Relaxed surfaces of TlGeTe2 (P-421m)

Miller indices refer to the conventional cell with roughly a = 9.6 Å, c = 12.4 Å. A slab's termination, or an adsorbate's site, needn't be the most stable one. Unless it was free, the lattice is the bulk crystal's, which may come from another functional.

A (101) slab (16 Ge, 32 Te and 16 Tl atoms), relaxed in r2SCAN+rVV10 with the first 24 atoms held:
64
Lattice="9.314 0 0 0 15.8099 0 0 0 29.2526" pbc="T T F"
Te 7.511 3.6 11.613
Te 2.91 11.436 11.631
Ge 5.538 8.095 12.449
Ge 0.897 0.277 12.531
Tl 4.657 2.092 12.745
Tl 0 9.997 12.745
Tl 5.948 12.699 13.117
Te 4.615 5.747 13.164
Te 0.042 13.641 13.157
Tl 8.023 6.073 14.049
Te 1.803 1.476 14.526
Te 6.404 9.377 14.455
Te 6.46 15.774 14.726
Te 1.747 7.874 14.798
Tl 3.366 11.177 15.203
Te 4.699 3.609 16.096
Tl 1.291 4.552 16.136
Te 9.272 11.504 16.088
Tl 4.657 7.253 16.508
Tl 0 15.158 16.508
Ge 5.554 1.164 16.722
Ge 0.881 9.156 16.804
Te 7.567 5.815 17.621
Te 2.854 13.651 17.639
Te 6.419 5.306 7.325
Te 1.722 13.214 7.357
Te 9.26 1.194 8.545
Te 4.629 9.065 8.506
Tl 5.763 2.483 8.776
Tl 1.048 10.388 8.817
Tl 4.545 12.863 9.141
Tl 9.264 4.877 9.178
Ge 5.563 6.704 9.203
Ge 0.955 14.686 9.231
Te 2.91 3.372 10.064
Te 7.515 11.35 10.18
Ge 3.766 5.65 10.663
Ge 8.486 13.634 10.68
Te 7.513 7.482 10.844
Te 6.483 15.328 10.832
Te 1.807 7.393 10.863
Te 2.851 15.367 10.909
Ge 8.448 1.305 11.035
Ge 3.779 9.131 10.963
Ge 3.791 0.136 18.218
Te 7.508 1.883 18.344
Ge 8.436 8.12 18.29
Te 1.826 1.922 18.42
Te 2.856 9.769 18.408
Te 6.464 9.857 18.389
Ge 3.829 3.617 18.573
Ge 8.423 11.6 18.59
Te 2.857 5.901 19.072
Te 7.567 13.878 19.188
Ge 5.612 2.565 20.022
Ge 0.906 10.546 20.05
Tl 9.202 4.388 20.112
Tl 4.607 12.374 20.074
Tl 5.705 6.862 20.435
Tl 1.106 14.768 20.477
Te 4.603 0.247 20.707
Te 9.286 8.185 20.746
Te 6.379 4.036 21.896
Te 1.762 11.945 21.928
